Relaxed crystal structures

Li4TiSe4 (I-42m), relaxed in r2SCANh:
{"group": "I-42m", "cell": {"a": 6.125, "c": 11.263}, "sites": [["Li", "4c", 0, 0.5, 0], ["Li", "4e", 0, 0, 0.2793], ["Ti", "2a", 0, 0, 0], ["Se", "8i", 0.2227, 0.2227, 0.1221]]}

Li4SiS4 (I-42m), relaxed in r2SCANh:
{"group": "I-42m", "cell": {"a": 5.828, "c": 10.355}, "sites": [["Li", "4c", 0, 0.5, 0], ["Li", "4e", 0, 0, 0.2898], ["Si", "2a", 0, 0, 0], ["S", "8i", 0.2081, 0.2081, 0.1209]]}

Li2BeCl4 (I-42m), relaxed in r2SCANh:
{"group": "I-42m", "cell": {"a": 5.659, "c": 9.47}, "sites": [["Li", "4d", 0, 0.5, 0.25], ["Be", "2a", 0, 0, 0], ["Cl", "8i", 0.2113, 0.2113, 0.1188]]}

Li2BeF4 (I-42m), relaxed in r2SCANh:
{"group": "I-42m", "cell": {"a": 4.137, "c": 8.16}, "sites": [["Li", "4e", 0, 0, 0.3054], ["Be", "2a", 0, 0, 0], ["F", "8i", 0.2063, 0.2063, 0.1184]]}

Li2SO4 (I-42m), relaxed in r2SCANh:
{"group": "I-42m", "cell": {"a": 4.245, "c": 8.125}, "sites": [["Li", "4e", 0, 0, 0.3188], ["S", "2a", 0, 0, 0], ["O", "8i", 0.1954, 0.1954, 0.1094]]}

RbLi3F4 (I-42m), relaxed in r2SCANh:
{"group": "I-42m", "cell": {"a": 5.148, "c": 7.673}, "sites": [["Li", "4d", 0, 0.5, 0.25], ["Li", "2a", 0, 0, 0], ["Rb", "2b", 0, 0, 0.5], ["F", "8i", 0.1901, 0.1901, 0.1646]]}

Li2BeCl4 (I-4), relaxed in r2SCANh:
{"group": "I-4", "cell": {"a": 5.24, "c": 10.541}, "sites": [["Be", "2a", 0, 0, 0], ["Li", "2b", 0, 0, 0.5], ["Li", "2c", 0, 0.5, 0.25], ["Cl", "8g", 0.2233, 0.2204, 0.1143]]}

Li2BeCl4 (P-42m), relaxed in r2SCANh:
{"group": "P-42m", "cell": {"a": 5.43, "c": 4.979}, "sites": [["Be", "1a", 0, 0, 0], ["Li", "2f", 0.5, 0, 0.5], ["Cl", "4n", 0.2232, 0.2232, 0.2231]]}
